Relaxed crystal structures

Ti2P3NO13 (Cc), relaxed in r2SCAN+U:
{"group": "Cc", "cell": {"a": 14.706, "b": 8.441, "c": 9.095, "beta": 123.11}, "sites": [["Ti", "4a", 0.399, 0.2476, 0.447], ["Ti", "4a", 0.1051, 0.2485, 0.5584], ["P", "4a", 0.5023, 0.9665, 0.7501], ["P", "4a", 0.6435, 0.3911, 0.7528], ["P", "4a", 0.8596, 0.1074, 0.2466], ["O", "4a", 0.4228, 0.0668, 0.5888], ["O", "4a", 0.5493, 0.3044, 0.5946], ["O", "4a", 0.3636, 0.3783, 0.5823], ["O", "4a", 0.4315, 0.1376, 0.2885], ["O", "4a", 0.3632, 0.4289, 0.2846], ["O", "4a", 0.2495, 0.1814, 0.2899], ["O", "4a", 0.0789, 0.4335, 0.4109], ["O", "4a", 0.9541, 0.1908, 0.4056], ["O", "4a", 0.1388, 0.1237, 0.4161], ["O", "4a", 0.0696, 0.3639, 0.706], ["O", "4a", 0.1387, 0.0672, 0.7093], ["O", "4a", 0.2549, 0.3199, 0.7142], ["N", "4a", 0.3074, 0.2821, 0.0388], ["O", "4a", 0.2288, 0.2338, 0.9984]]}

CuTi2(PO4)3 (Cc), relaxed in r2SCAN+U:
{"group": "Cc", "cell": {"a": 14.931, "b": 8.598, "c": 8.661, "beta": 125.23}, "sites": [["Ti", "4a", 0.3935, 0.2501, 0.4305], ["Ti", "4a", 0.1134, 0.2475, 0.5856], ["P", "4a", 0.5074, 0.9647, 0.7578], ["P", "4a", 0.6483, 0.3925, 0.7587], ["P", "4a", 0.8625, 0.1035, 0.2571], ["O", "4a", 0.4411, 0.0665, 0.5809], ["O", "4a", 0.5408, 0.3342, 0.5825], ["O", "4a", 0.3529, 0.3529, 0.5782], ["O", "4a", 0.4203, 0.1395, 0.2541], ["O", "4a", 0.3526, 0.4276, 0.2601], ["O", "4a", 0.2443, 0.18, 0.2658], ["O", "4a", 0.0705, 0.4375, 0.4362], ["O", "4a", 0.9693, 0.1642, 0.4335], ["O", "4a", 0.1544, 0.1495, 0.4365], ["O", "4a", 0.0861, 0.3588, 0.7493], ["O", "4a", 0.158, 0.0704, 0.7547], ["O", "4a", 0.2706, 0.3185, 0.7635], ["Cu", "4a", 0.3202, 0.2305, 0.0071]]}
